Relaxed structures: CdCl2 on HfSe3

In the stack, the two sheets are strained by up to about 3% to share a cell.

The stack (Cd10Cl20Hf12Se36), relaxed in r2SCAN+rVV10:
78
Lattice="6.6021 0 0 -0.2476 18.7802 0 0 0 26.5418" pbc="T T F"
Se 6.549 1.203 7.021
Se 4.62 2.556 7.021
Se 2.107 4.335 7.021
Se 0.176 5.685 7.021
Se 4.267 7.466 7.021
Se 2.336 8.817 7.021
Se 6.425 10.593 7.021
Se 4.496 11.946 7.021
Se 1.983 13.726 7.021
Se 0.052 15.076 7.021
Se 4.143 16.856 7.021
Se 2.213 18.207 7.021
Hf 4.504 0.316 8.616
Hf 0.062 3.445 8.616
Hf 2.221 6.576 8.615
Hf 4.38 9.705 8.616
Hf -0.062 12.835 8.615
Hf 2.097 15.966 8.615
Se 2.282 1.881 9.597
Se 4.442 5.011 9.596
Se 0 8.139 9.595
Se 2.158 11.27 9.596
Se 4.318 14.401 9.593
Se -0.123 17.531 9.595
Se 5.584 1.881 10.562
Se 1.141 5.01 10.563
Se 3.299 8.14 10.561
Se 5.46 11.27 10.562
Se 1.017 14.401 10.562
Se 3.176 17.531 10.562
Hf 1.205 0.316 11.545
Hf 3.36 3.447 11.545
Hf 5.521 6.572 11.542
Hf 1.079 9.704 11.542
Hf 3.236 12.836 11.54
Hf 5.399 15.968 11.539
Se 3.255 1.212 13.134
Se 1.316 2.552 13.147
Se 5.404 4.329 13.14
Se 0.96 7.463 13.142
Se 5.629 8.811 13.118
Se 3.125 10.593 13.137
Se 1.193 11.945 13.143
Se 5.285 13.724 13.113
Se 3.358 15.081 13.131
Se 0.839 16.856 13.15
Se 5.513 18.213 13.132
Se 3.479 5.687 13.15
Cl 2.501 0.159 16.611
Cl 5.781 2.043 16.602
Cl 2.46 3.923 16.605
Cl 5.736 5.808 16.607
Cl 2.416 7.684 16.61
Cl 5.689 9.563 16.623
Cl 2.359 11.437 16.628
Cl 5.635 13.307 16.629
Cl 2.301 15.19 16.619
Cl 5.583 17.06 16.617
Cd 0.31 0.17 18.087
Cd 3.585 2.047 18.084
Cd 0.258 3.926 18.082
Cd 3.537 5.805 18.085
Cd 0.213 7.683 18.088
Cd 3.489 9.56 18.092
Cd 0.161 11.438 18.096
Cd 3.436 13.318 18.094
Cd 0.112 15.194 18.094
Cd 3.388 17.072 18.09
Cl 4.717 0.174 19.561
Cl 1.389 2.053 19.561
Cl 4.664 3.929 19.56
Cl 1.339 5.806 19.562
Cl 4.618 7.683 19.564
Cl 1.293 9.56 19.565
Cl 4.565 11.441 19.568
Cl 1.239 13.32 19.569
Cl 4.515 15.199 19.567
Cl 1.192 17.077 19.566
